Trigonal Ca3SSe2 from first principles

This crystal was modelled from Ca3SSe2 (P-6m2; itself a randomly generated crystal) by rearranging the S and Se atoms into a pattern of space group P3m1.

PBE: plane-wave DFT (VASP), gave the structure
HSE06@PBE: hybrid DFT (GPAW), at the PBE geometry
PET-MAD-S 1.6+D3(BJ): machine-learned potential, relaxed for itself

Computing times, on virtual CPUs of a shared server
Method | k-points | One run
PBE (VASP) | 8×8×1 | not given
GLLB-SC (GPAW) | 8×8×1 | 2.7 min on 2 CPUs
HSE06@PBE (GPAW) | 4×4×1 | 73 s on 4 CPUs
PET-MAD-S 1.6+D3(BJ) | n/a | under 1 s on 1 CPU
One run is the wall time to compute the 12-atom cell from scratch, at fixed geometry with those k-points, plus any analysis of its bands, orbitals and charges, which differs between methods.

The formation energy's elemental references include the S8 molecule.

Property | PBE | HSE06@PBE | PET-MAD-S 1.6+D3(BJ)
Band gap (eV) | 2.04 | 3.11 | n/a
Formation energy (eV/atom) | −1.990 | n/a | −2.352
Volume per atom (Å³) | 25.68 | n/a | 24.86
Bulk modulus (GPa) | 50 | n/a | 53
Harmonic-mean electron mass (m_e) | 0.591 | n/a | n/a

In PBE the gap is indirect; the valence edge is mainly Se p; the conduction edge is mainly Ca d. GLLB-SC in the program GPAW disagrees on the band gap, giving 4.13 eV.

At 0 K, PET-MAD-S 1.6+D3(BJ) finds no imaginary vibration in a supercell of 48 atoms. In PBE another ordering, of space group P-6m2, lies 5 meV/atom lower.

The crystal is trigonal (P3m1). Its primitive cell in extended XYZ format, in Å:
12
Lattice="4.0988 0 0 -2.0494 3.5497 0 0 0 21.1768" pbc="T T T"
S 0 0 21.141
S 2.049 1.183 14.109
Se 0 0 10.665
Se 2.049 1.183 3.44
Se 2.049 1.183 7.096
Se 2.049 1.183 17.665
Ca 0 2.366 1.68
Ca 0 2.366 12.478
Ca 0 0 5.268
Ca 0 0 15.828
Ca 0 2.366 8.854
Ca 0 2.366 19.425